Relaxed structures from a DFT study of these cases:
- tetrakis(dimethylamido)hafnium adsorbed on a full inhibitor layer of bis(dimethylamino)dimethylsilane (bound by SiMe2(NMe2)2 + H* → SiC4H12N* + C2H7N; 2.3 per nm²) on hydroxylated monoclinic ZrO2(-111), with 4.5 bridging OH per nm²
- the reaction O-[C4H12NSi]* + Hf(NMe2)4 → O-Hf(NMe2)3* + [C4H12NSi]NMe2* (Hf(NMe2)4 = tetrakis(dimethylamido)hafnium) at a full inhibitor layer of bis(dimethylamino)dimethylsilane (bound by SiMe2(NMe2)2 + H* → SiC4H12N* + C2H7N; 2.3 per nm²) on hydroxylated monoclinic ZrO2(-111), with 4.5 bridging OH per nm²
- the reaction O-H* + Hf(NMe2)4 → O-Hf(NMe2)3* + HNMe2 (Hf(NMe2)4 = tetrakis(dimethylamido)hafnium) at a full inhibitor layer of bis(dimethylamino)dimethylsilane (bound by SiMe2(NMe2)2 + H* → SiC4H12N* + C2H7N; 2.3 per nm²) on hydroxylated monoclinic ZrO2(-111), with 4.5 bridging OH per nm²
- tetrakis(dimethylamido)hafnium adsorbed on a full inhibitor layer of bis(dimethylamino)dimethylsilane (bound by SiMe2(NMe2)2 + H* → SiC4H12N* + C2H7N; 2.3 per nm²), less one molecule per cell, on hydroxylated monoclinic ZrO2(-111), with 4.5 bridging OH per nm²
- the reaction O-H* + Hf(NMe2)4 → O-Hf(NMe2)3* + HNMe2 (Hf(NMe2)4 = tetrakis(dimethylamido)hafnium) at a full inhibitor layer of bis(dimethylamino)dimethylsilane (bound by SiMe2(NMe2)2 + H* → SiC4H12N* + C2H7N; 2.3 per nm²), less one molecule per cell, on hydroxylated monoclinic ZrO2(-111), with 4.5 bridging OH per nm²
- the reaction O-[C4H12NSi]* + Hf(NMe2)4 → O-Hf(NMe2)3* + [C4H12NSi]NMe2* (Hf(NMe2)4 = tetrakis(dimethylamido)hafnium) at a full inhibitor layer of bis(dimethylamino)dimethylsilane (bound by SiMe2(NMe2)2 + H* → SiC4H12N* + C2H7N; 2.3 per nm²), less one molecule per cell, on hydroxylated monoclinic ZrO2(-111), with 4.5 bridging OH per nm²

They can include metastable forms and reference structures, such as a clean host or a free molecule. Learned potentials proposed many of the starting structures, and made any amorphous part.

A slab (C16H58HfN6O78Si2Zr36), relaxed in r2SCAN+rVV10 with the first 45 atoms held:
197
Lattice="11.9703 0 0 -4.9808 11.1149 0 0 0 30" pbc="T T F"
H 0.136 2.003 6.001
H 6.455 5.707 6.001
H 0.808 9.414 6
H 7.439 2.711 6.131
H 1.79 6.416 6.131
H -3.862 10.115 6.135
O -0.314 2.757 6.399
O 6.005 6.461 6.4
O 0.357 10.167 6.4
O 7.946 3.331 6.665
O 2.297 7.037 6.664
O -3.355 10.739 6.665
O 10.665 0.424 7.316
O 5.014 4.129 7.315
O -0.636 7.834 7.316
O 4.149 0.677 7.63
O 8.146 0.699 7.563
Zr 9.684 2.355 7.648
O -1.501 4.382 7.631
O 2.496 4.404 7.561
Zr 4.033 6.059 7.648
O -3.155 8.109 7.562
O 4.819 8.087 7.63
Zr -1.617 9.764 7.648
Zr 3.741 2.632 8.046
Zr -1.91 6.337 8.046
Zr 4.411 10.042 8.046
Zr 6.226 0.108 8.101
Zr 0.575 3.813 8.1
Zr 6.894 7.518 8.101
O 1.751 2.014 8.175
O 8.07 5.719 8.178
O 2.42 9.424 8.178
Zr 0.501 0.4 8.405
Zr 6.821 4.106 8.405
Zr 1.17 7.811 8.405
O 5.89 2.14 8.743
O 0.24 5.845 8.743
O 6.559 9.55 8.743
O -0.659 2.231 9.026
O 5.661 5.936 9.027
O 0.01 9.641 9.027
O 8.57 3.07 9.241
O 2.919 6.775 9.241
O -2.731 10.48 9.241
O 3.789 2.993 9.985
O -1.864 6.7 9.992
O 4.465 10.404 9.988
O 6.673 0.176 10.313
O 1.023 3.883 10.309
O 7.348 7.592 10.314
O 0.249 0.31 10.541
O 6.569 4.023 10.539
O 0.913 7.725 10.54
Zr 5.556 2.027 10.847
Zr 6.231 9.436 10.85
Zr -0.099 5.738 10.855
O 4.254 0.464 11.102
O -1.398 4.171 11.09
O 4.921 7.877 11.082
Zr -0.268 2.322 11.158
Zr 6.049 6.033 11.16
Zr 0.396 9.734 11.177
Zr 8.62 3.536 11.267
Zr 2.965 7.244 11.269
Zr -2.681 10.941 11.273
O 9.738 1.729 11.392
O 4.086 5.442 11.392
O -1.575 9.14 11.385
Zr 8.429 0.156 11.569
Zr 2.776 3.871 11.567
Zr -2.872 7.569 11.586
O 1.811 1.844 11.89
O 8.123 5.558 11.894
O 2.471 9.263 11.885
O 7.298 1.984 12.066
O 1.644 5.693 12.072
O -4.007 9.394 12.104
O 4.586 2.999 12.414
O -1.071 6.7 12.443
O 5.256 10.375 12.433
O -0.224 2.71 13.174
O 6.104 6.449 13.183
O 0.404 10.058 13.208
O 8.91 3.613 13.485
O 3.253 7.315 13.49
O -2.37 11.013 13.518
O 8.097 0.023 13.659
O 2.453 3.743 13.657
O -3.193 7.448 13.694
Zr 1.51 1.75 14.029
Zr 7.827 5.445 14.032
Zr 2.16 9.15 14.028
Zr 7.702 1.991 14.338
Zr 4.572 3.289 14.366
Zr 2.054 5.701 14.359
Zr -1.086 6.984 14.412
Zr -3.564 9.418 14.379
Zr 5.246 10.692 14.381
O 0.286 0.154 14.518
O 5.699 1.442 14.488
O 6.6 3.85 14.513
O 0.052 5.146 14.505
O 0.946 7.545 14.551
O 6.409 8.87 14.642
Zr -1.288 3.566 14.743
O 9.82 1.597 14.788
O 4.172 5.315 14.809
Zr 5.029 7.282 14.753
Zr -0.627 11.001 14.827
O -1.54 8.998 14.956
O 3.302 1.781 15.086
O -2.355 5.443 15.103
O 3.977 9.153 15.08
O 0.503 2.722 15.709
O 6.803 6.376 15.73
O 1.193 10.119 15.71
H 1.027 3.437 16.11
H 1.724 10.824 16.115
H 7.356 7.024 16.187
O 7.717 1.592 16.366
O 2.087 5.271 16.4
O -3.594 9.268 16.544
H 11.13 0.599 16.729
H -0.277 7.993 16.697
H 5.56 4.448 16.776
H -0.787 6.264 16.815
H 4.792 10.525 16.84
H 4.304 3.183 16.948
H 2.205 7.977 16.906
H 7.489 9.414 16.898
H 1.673 0.591 17.038
H 7.895 4.217 16.964
H 5.386 1.28 17.22
N 9.777 3.265 17.211
N 4.094 7.038 17.204
N -1.277 11.06 17.2
C 10.239 0.299 17.289
Si 8.955 1.666 17.403
H 2.805 1.892 17.354
C 4.697 4.122 17.36
H 9.207 5.306 17.412
Si 3.333 5.407 17.427
C -0.485 7.165 17.386
H 3.495 9.062 17.404
C 3.082 8.065 17.546
C 2.595 0.844 17.567
C 8.792 4.313 17.577
C 4.926 0.494 17.831
H 0.479 6.89 17.83
H -0.486 4.313 17.923
H 5.708 8.202 17.94
H -0.345 2.555 17.966
H 5.975 6.451 17.998
H 0.688 10.826 17.972
C -1.031 3.386 18.12
C 5.23 7.233 18.127
H 5.58 11.084 18.277
H 5.045 3.853 18.362
N -1.451 7.555 18.382
Hf -2.243 9.437 18.369
H 8.502 4.221 18.632
H 2.766 7.966 18.592
H 2.404 0.798 18.662
H 4.705 0.921 18.816
C 8.239 1.548 19.128
H -1.351 3.406 19.17
C 2.65 5.289 19.169
H 4.89 7.238 19.17
H 7.892 0.52 19.281
H 7.374 2.2 19.267
H 2.24 4.281 19.296
H 1.844 5.991 19.382
H 0.559 8.762 19.425
N -4.015 9.615 19.445
H -1.933 5.783 19.475
H 0.442 0.538 19.57
C -1.388 6.729 19.574
H 8.06 7.51 19.651
H -0.346 6.477 19.818
H 8.965 1.759 19.917
H 3.423 5.414 19.932
N -1.095 9.911 20.045
H 6.17 10.53 20.105
C -4.712 10.705 20.084
C 7.68 8.389 20.18
C 0.262 9.441 20.228
H 0.987 10.274 20.244
H 6.598 8.24 20.303
H -1.796 7.266 20.432
H 2.571 0.14 20.989
H 4.278 0.584 21.118
H -4.413 10.832 21.138
C -1.407 10.847 21.101
H 8.122 8.397 21.191
H 0.381 8.907 21.185
H -1.344 10.377 22.096

A slab (C16H58HfN6O78Si2Zr36), relaxed in r2SCAN+rVV10 with the first 45 atoms held:
197
Lattice="11.9703 0 0 -4.9808 11.1149 0 0 0 30" pbc="T T F"
H 0.136 2.003 6.001
H 6.455 5.707 6.001
H 0.808 9.414 6
H 7.439 2.711 6.131
H 1.79 6.416 6.131
H -3.862 10.115 6.135
O -0.314 2.757 6.399
O 6.005 6.461 6.4
O 0.357 10.167 6.4
O 7.946 3.331 6.665
O 2.297 7.037 6.664
O -3.355 10.739 6.665
O 10.665 0.424 7.316
O 5.014 4.129 7.315
O -0.636 7.834 7.316
O 4.149 0.677 7.63
O 8.146 0.699 7.563
Zr 9.684 2.355 7.648
O -1.501 4.382 7.631
O 2.496 4.404 7.561
Zr 4.033 6.059 7.648
O -3.155 8.109 7.562
O 4.819 8.087 7.63
Zr -1.617 9.764 7.648
Zr 3.741 2.632 8.046
Zr -1.91 6.337 8.046
Zr 4.411 10.042 8.046
Zr 6.226 0.108 8.101
Zr 0.575 3.813 8.1
Zr 6.894 7.518 8.101
O 1.751 2.014 8.175
O 8.07 5.719 8.178
O 2.42 9.424 8.178
Zr 0.501 0.4 8.405
Zr 6.821 4.106 8.405
Zr 1.17 7.811 8.405
O 5.89 2.14 8.743
O 0.24 5.845 8.743
O 6.559 9.55 8.743
O -0.659 2.231 9.026
O 5.661 5.936 9.027
O 0.01 9.641 9.027
O 8.57 3.07 9.241
O 2.919 6.775 9.241
O -2.731 10.48 9.241
O 3.786 2.971 9.985
O -1.87 6.7 9.998
O 4.461 10.407 9.983
O 6.667 0.174 10.31
O 1.023 3.871 10.316
O 7.344 7.577 10.31
O 0.247 0.313 10.534
O 6.578 4.03 10.539
O 0.916 7.727 10.537
Zr 5.556 2.02 10.844
Zr 6.238 9.432 10.849
Zr -0.113 5.747 10.863
O -1.392 4.172 11.099
O 4.922 7.878 11.089
O 4.262 0.457 11.158
Zr -0.264 2.312 11.159
Zr 6.054 6.034 11.157
Zr 0.396 9.729 11.178
Zr 8.625 3.545 11.265
Zr 2.967 7.248 11.258
Zr -2.691 10.909 11.281
O 9.737 1.737 11.385
O 4.081 5.442 11.378
O -1.568 9.133 11.362
Zr 8.433 0.161 11.559
Zr 2.778 3.868 11.554
Zr -2.874 7.585 11.612
O 1.82 1.801 11.919
O 8.138 5.571 11.917
O 2.465 9.273 11.885
O 7.301 1.988 12.058
O 1.647 5.697 12.064
O -4.006 9.391 12.053
O 4.6 3.021 12.393
O 5.251 10.397 12.42
O -1.067 6.72 12.457
O -0.229 2.682 13.178
O 6.111 6.432 13.181
O 0.358 9.964 13.236
O 8.916 3.61 13.481
O 3.263 7.318 13.471
O 2.447 3.734 13.625
O -2.369 10.902 13.626
O 8.091 0.024 13.652
O -3.138 7.504 13.748
Zr 1.504 1.723 14.041
Zr 7.831 5.451 14.041
Zr 2.16 9.144 14.021
Zr 7.712 2.001 14.321
Zr 4.576 3.304 14.338
Zr 2.055 5.682 14.315
O 5.702 1.444 14.445
Zr -1.076 6.967 14.449
Zr 5.234 10.685 14.37
O 6.611 3.861 14.512
O 0.048 5.136 14.462
O 0.97 7.523 14.524
O 6.371 8.851 14.521
O 0.258 0.156 14.552
Zr -3.622 9.404 14.595
Zr -1.281 3.548 14.742
Zr 5.012 7.282 14.726
O 9.805 1.593 14.811
O 4.17 5.314 14.777
Zr -0.597 11.032 14.817
O 3.315 1.807 15.032
O -2.353 5.426 15.109
O 3.973 9.153 15.091
O -1.495 8.888 15.396
O 0.514 2.736 15.702
O 6.794 6.41 15.737
O 1.227 10.142 15.702
H 1.05 3.459 16.08
H 1.764 10.852 16.092
H 7.325 7.097 16.165
O 2.091 5.134 16.345
O 7.666 1.644 16.351
H 0.087 7.327 16.473
O -3.757 9.304 16.583
H 5.601 4.479 16.729
H 1.712 0.614 16.836
H -0.691 5.734 16.783
H 2.068 7.874 16.786
H 11.028 0.489 16.857
H 4.4 3.164 16.907
H 4.63 10.505 16.905
H 7.946 4.274 17.046
N 3.758 0.024 17.053
N 3.974 7.001 17.146
C -0.306 6.654 17.24
H 5.4 1.381 17.269
H 2.784 1.909 17.344
N 9.783 3.236 17.257
C 4.751 4.121 17.312
H 3.296 8.995 17.344
C 10.088 0.263 17.37
C 2.592 0.839 17.441
Si 8.873 1.686 17.421
Si 3.323 5.33 17.376
H 9.309 5.307 17.469
C 2.913 7.984 17.46
C 8.859 4.33 17.642
Hf -2.076 9.197 17.706
C 4.923 0.545 17.791
H 0.584 6.342 17.79
H 5.497 8.275 17.817
H 0.697 10.887 17.918
H -0.382 2.392 17.975
H 5.873 6.54 17.957
H -0.439 4.147 18.057
N -1.244 7.336 18.086
C 5.087 7.287 18.059
C -1.031 3.24 18.182
H 7.411 8.469 18.189
H 5.108 3.868 18.315
H 5.351 11.058 18.383
H 2.339 0.66 18.5
H 2.559 7.86 18.492
H 8.585 4.247 18.703
H 4.625 0.884 18.788
C 8.084 1.623 19.121
C 2.685 5.168 19.135
H 4.746 7.317 19.103
N 7.88 8.617 19.081
H 7.238 2.306 19.208
H -1.362 3.203 19.229
H 2.258 4.165 19.242
H 0.468 8.862 19.177
H -4.683 10.636 19.191
H 7.695 0.611 19.279
H 8.148 6.547 19.343
H 1.91 5.878 19.421
C -1.201 6.746 19.415
H -1.688 5.763 19.462
N -1.368 9.809 19.629
H -0.16 6.592 19.735
H 6.096 9.486 19.842
C 7.166 9.709 19.751
H 8.781 1.828 19.938
H 3.498 5.242 19.863
C 7.773 7.404 19.898
C -0.002 9.454 19.967
H -1.668 7.402 20.143
H 0.627 10.345 20.132
H 6.735 7.217 20.193
H -2.82 11.107 20.455
C -1.859 10.654 20.69
H 8.366 7.524 20.804
H -4.401 9.839 20.753
H 3.817 0.373 20.901
H 0.05 8.865 20.898
H -1.971 10.109 21.647

A slab (C14H51HfN5O78Si2Zr36), relaxed in r2SCAN+rVV10 with the first 45 atoms held:
187
Lattice="11.9703 0 0 -4.9808 11.1149 0 0 0 30" pbc="T T F"
H 0.136 2.003 6.001
H 6.455 5.707 6.001
H 0.808 9.414 6
H 7.439 2.711 6.131
H 1.79 6.416 6.131
H -3.862 10.115 6.135
O -0.314 2.757 6.399
O 6.005 6.461 6.4
O 0.357 10.167 6.4
O 7.946 3.331 6.665
O 2.297 7.037 6.664
O -3.355 10.739 6.665
O 10.665 0.424 7.316
O 5.014 4.129 7.315
O -0.636 7.834 7.316
O 4.149 0.677 7.63
O 8.146 0.699 7.563
Zr 9.684 2.355 7.648
O -1.501 4.382 7.631
O 2.496 4.404 7.561
Zr 4.033 6.059 7.648
O -3.155 8.109 7.562
O 4.819 8.087 7.63
Zr -1.617 9.764 7.648
Zr 3.741 2.632 8.046
Zr -1.91 6.337 8.046
Zr 4.411 10.042 8.046
Zr 6.226 0.108 8.101
Zr 0.575 3.813 8.1
Zr 6.894 7.518 8.101
O 1.751 2.014 8.175
O 8.07 5.719 8.178
O 2.42 9.424 8.178
Zr 0.501 0.4 8.405
Zr 6.821 4.106 8.405
Zr 1.17 7.811 8.405
O 5.89 2.14 8.743
O 0.24 5.845 8.743
O 6.559 9.55 8.743
O -0.659 2.231 9.026
O 5.661 5.936 9.027
O 0.01 9.641 9.027
O 8.57 3.07 9.241
O 2.919 6.775 9.241
O -2.731 10.48 9.241
O 3.784 2.976 9.989
O -1.858 6.696 9.995
O 4.454 10.403 9.983
O 6.665 0.173 10.312
O 1.027 3.875 10.316
O 7.343 7.584 10.31
O 0.249 0.314 10.537
O 6.573 4.024 10.54
O 0.918 7.725 10.54
Zr 5.554 2.024 10.845
Zr 6.224 9.437 10.85
Zr -0.094 5.736 10.856
O 4.262 0.457 11.149
O -1.391 4.174 11.096
O 4.92 7.879 11.101
Zr -0.269 2.317 11.16
Zr 6.052 6.03 11.157
Zr 0.399 9.728 11.181
Zr 8.623 3.542 11.264
Zr 2.964 7.243 11.27
Zr -2.684 10.925 11.276
O 9.733 1.74 11.378
O 4.078 5.441 11.377
O -1.568 9.133 11.369
Zr 8.426 0.163 11.564
Zr 2.777 3.87 11.572
Zr -2.868 7.572 11.581
O 1.815 1.82 11.911
O 8.144 5.567 11.893
O 2.462 9.267 11.901
O 7.298 1.985 12.065
O 1.644 5.692 12.08
O -4.006 9.392 12.061
O 4.593 3.012 12.406
O 5.243 10.431 12.406
O -1.04 6.708 12.455
O -0.227 2.699 13.18
O 6.099 6.388 13.17
O 0.368 9.983 13.24
O 8.918 3.613 13.484
O 3.244 7.316 13.498
O -2.386 10.935 13.569
O 8.085 0.017 13.664
O 2.447 3.735 13.657
O -3.137 7.476 13.688
Zr 1.497 1.72 14.034
Zr 7.831 5.454 14.027
Zr 2.159 9.14 14.05
Zr 7.71 2.004 14.335
O 6.322 8.846 14.348
Zr 4.576 3.293 14.355
Zr 2.068 5.69 14.372
Zr -1.057 6.959 14.424
Zr -3.678 9.386 14.411
Zr 5.206 10.684 14.365
O 0.245 0.141 14.549
O 5.699 1.443 14.463
O 6.612 3.856 14.513
O 0.065 5.147 14.542
O 0.959 7.534 14.622
Zr 5.033 7.269 14.745
O 9.798 1.596 14.806
Zr -1.291 3.557 14.752
O 4.185 5.307 14.782
Zr -0.605 11.03 14.811
O 3.304 1.776 15.047
O -2.332 5.444 15.085
O 3.973 9.146 15.125
O -1.515 8.967 15.237
O 0.51 2.708 15.701
O 6.847 6.461 15.673
O 1.219 10.16 15.718
H 1.043 3.41 16.111
H 7.344 7.191 16.096
H 1.747 10.871 16.118
O 7.666 1.658 16.369
O 2.164 5.242 16.404
O -3.882 8.952 16.392
H 5.628 4.316 16.696
H 11.057 0.597 16.86
H 4.361 3.064 16.888
H 4.692 10.578 16.934
H 1.721 0.605 17.027
H 7.927 4.325 16.974
H 2.476 8.024 17.002
H 0.423 8.309 17.085
N 9.775 3.303 17.183
N 4.275 6.923 17.22
N -1.234 11.061 17.162
H 2.865 1.9 17.283
C 4.767 4.002 17.288
C 10.131 0.351 17.388
Si 8.889 1.746 17.424
Si 3.437 5.324 17.409
H 9.3 5.368 17.355
Hf -2.191 9.104 17.353
C 2.652 0.864 17.546
C 8.846 4.4 17.557
H 0.682 6.643 17.578
C 3.35 7.996 17.645
H 3.846 8.961 17.576
H 5.47 1.094 17.719
H -0.426 4.281 17.829
H -0.366 2.52 17.918
H 6.129 6.173 17.949
C 0.207 7.585 17.884
H 6.015 7.93 17.893
C 4.902 0.212 18.04
H 0.612 10.482 18.04
C -1.009 3.385 18.063
C 5.459 7.014 18.108
N -1.218 7.461 18.097
H 5.132 3.728 18.282
H 10.398 0.052 18.403
H 6.956 9.77 18.548
H 2.459 0.799 18.622
H 8.592 4.341 18.622
H 3.031 7.845 18.683
H 0.723 7.937 18.795
H 4.569 0.385 19.071
C 8.141 1.735 19.14
H -1.306 3.444 19.118
H 7.296 2.42 19.231
C 2.775 5.179 19.156
H -1.18 5.671 19.232
H 5.152 7.045 19.161
N -3.058 9.518 19.191
H 7.765 0.727 19.342
H 2.396 4.158 19.276
C -1.516 6.711 19.295
H 1.949 5.857 19.374
C -4.416 9.911 19.447
H -2.589 6.714 19.493
H -4.498 10.973 19.747
H 8.862 1.97 19.927
H 3.549 5.32 19.914
H -1.011 7.15 20.17
H -1.207 9.399 20.187
H 7.102 9.322 20.264
C -2.249 9.673 20.378
H -2.253 10.715 20.746
H -2.609 9.046 21.209

A slab (C16H58HfN6O78Si2Zr36), relaxed in r2SCAN+rVV10 with the first 45 atoms held:
197
Lattice="11.9703 0 0 -4.9808 11.1149 0 0 0 30" pbc="T T F"
H 0.136 2.003 6.001
H 6.455 5.707 6.001
H 0.808 9.414 6
H 7.439 2.711 6.131
H 1.79 6.416 6.131
H -3.862 10.115 6.135
O -0.314 2.757 6.399
O 6.005 6.461 6.4
O 0.357 10.167 6.4
O 7.946 3.331 6.665
O 2.297 7.037 6.664
O -3.355 10.739 6.665
O 10.665 0.424 7.316
O 5.014 4.129 7.315
O -0.636 7.834 7.316
O 4.149 0.677 7.63
O 8.146 0.699 7.563
Zr 9.684 2.355 7.648
O -1.501 4.382 7.631
O 2.496 4.404 7.561
Zr 4.033 6.059 7.648
O -3.155 8.109 7.562
O 4.819 8.087 7.63
Zr -1.617 9.764 7.648
Zr 3.741 2.632 8.046
Zr -1.91 6.337 8.046
Zr 4.411 10.042 8.046
Zr 6.226 0.108 8.101
Zr 0.575 3.813 8.1
Zr 6.894 7.518 8.101
O 1.751 2.014 8.175
O 8.07 5.719 8.178
O 2.42 9.424 8.178
Zr 0.501 0.4 8.405
Zr 6.821 4.106 8.405
Zr 1.17 7.811 8.405
O 5.89 2.14 8.743
O 0.24 5.845 8.743
O 6.559 9.55 8.743
O -0.659 2.231 9.026
O 5.661 5.936 9.027
O 0.01 9.641 9.027
O 8.57 3.07 9.241
O 2.919 6.775 9.241
O -2.731 10.48 9.241
O 3.781 2.993 9.99
O -1.858 6.688 9.991
O 4.449 10.41 9.993
O 6.664 0.155 10.295
O 1.026 3.88 10.314
O 7.341 7.579 10.313
O 0.249 0.318 10.533
O 6.563 4.025 10.536
O 0.93 7.727 10.539
Zr 5.56 2.021 10.846
Zr -0.096 5.725 10.852
Zr 6.211 9.447 10.854
O 4.254 0.461 11.112
Zr -0.267 2.321 11.15
O -1.39 4.169 11.137
O 4.925 7.88 11.113
Zr 0.409 9.726 11.13
Zr 6.057 6.019 11.155
Zr 8.603 3.505 11.294
Zr 2.973 7.244 11.272
Zr -2.687 10.94 11.267
O 9.744 1.732 11.376
O 4.081 5.441 11.385
O -1.563 9.141 11.382
Zr 8.413 0.191 11.603
Zr 2.784 3.862 11.583
Zr -2.875 7.573 11.572
O 1.797 1.843 11.909
O 8.144 5.53 11.91
O 2.485 9.278 11.917
O 7.286 1.971 12.007
O 1.652 5.687 12.083
O -4.01 9.397 12.061
O 4.589 2.994 12.439
O -1.041 6.724 12.423
O 5.253 10.451 12.432
O -0.259 2.663 13.195
O 6.088 6.357 13.173
O 0.446 10.096 13.166
O 3.267 7.33 13.508
O -2.392 10.985 13.485
O 8.871 3.513 13.562
O 8.129 0.102 13.732
O 2.442 3.716 13.684
O -3.171 7.453 13.655
Zr 7.812 5.407 14.037
Zr 1.512 1.724 14.057
Zr 2.206 9.162 14.061
Zr 4.572 3.268 14.395
Zr 2.067 5.699 14.361
Zr -1.071 6.996 14.372
O 6.352 8.865 14.411
Zr -3.616 9.389 14.384
Zr 5.246 10.722 14.389
O 5.71 1.438 14.522
O 0.064 5.159 14.513
O 0.957 7.546 14.519
O 0.285 0.143 14.585
Zr -0.588 10.95 14.645
Zr 7.697 1.963 14.727
Zr -1.268 3.563 14.713
O 6.605 3.824 14.664
Zr 5.052 7.28 14.73
O 4.167 5.292 14.791
O -2.342 5.444 15.021
O -1.534 9.025 15.015
O 9.829 1.611 15.094
O 3.294 1.712 15.121
O 4.002 9.191 15.107
O 1.111 10.064 15.65
O 0.499 2.73 15.71
O 6.845 6.462 15.67
H 7.355 7.224 16.041
H 1.033 3.443 16.097
O 2.102 5.329 16.426
O -3.861 8.813 16.368
H 1.286 10.311 16.585
O 7.584 1.637 16.74
H 5.49 4.303 16.731
H 2.259 7.956 16.813
H -3.009 8.754 16.813
H 4.885 1.24 16.902
H -1.416 6.37 16.881
H 4.1 3.185 16.995
H 8.547 5.398 16.981
H -1.023 10.798 16.994
N 4.162 7.056 17.109
H 10.47 1.359 17.227
H 0.116 5.576 17.33
H 3.535 9.078 17.292
C 4.624 4.08 17.361
Si 3.373 5.462 17.424
C 3.139 8.077 17.448
C 4.536 0.448 17.563
N -1.666 4.425 17.608
C -0.931 5.709 17.604
H 8.273 3.817 17.714
H 5.873 8.173 17.705
C 8.867 4.73 17.776
H 6.039 6.427 17.852
H 0.773 2.057 18
C 5.345 7.254 17.98
H 9.576 0.129 18.108
H -0.198 9.031 18.113
H 3.781 0.886 18.234
C 10.321 0.934 18.221
N 0.666 10.945 18.242
H 1.256 3.718 18.271
H 5.01 3.795 18.342
H 2.822 7.981 18.487
H 11.239 0.435 18.554
Hf 7.339 1 18.608
H -1.002 6.232 18.568
C 0.681 2.893 18.69
H 8.667 5.234 18.731
Si -1.078 3.436 18.95
C 0.234 9.708 18.868
H 5.057 7.324 19.033
N 9.873 1.979 19.17
C 2.774 5.552 19.211
H 4.711 9.555 19.236
H 1.802 6.043 19.305
H 1.075 9.207 19.34
H 1.139 2.627 19.647
H 2.685 4.554 19.641
H -0.542 9.881 19.631
N 6.4 2.353 19.848
H 3.485 6.097 19.839
N 3.027 10.617 19.941
H 8.03 3.659 20.026
H 4.629 1.244 20.129
H 6.458 4.468 20.073
C 4.058 9.623 20.102
H 4.421 2.998 20.265
H 3.628 8.626 20.281
C 7.006 3.558 20.373
H -0.503 5.34 20.402
C 5.107 2.161 20.472
C -1.127 4.452 20.528
C 10.105 1.56 20.578
H 9.646 0.599 20.749
H 11.176 1.489 20.816
H -2.122 4.789 20.823
H 4.696 9.824 20.982
H 6.362 0.149 21.123
C 2.26 10.626 21.183
H 9.642 2.277 21.254
H -0.702 3.893 21.361
H 1.916 9.614 21.444
H 7.023 3.543 21.474
H 5.201 2.1 21.569
H 2.872 10.98 22.03
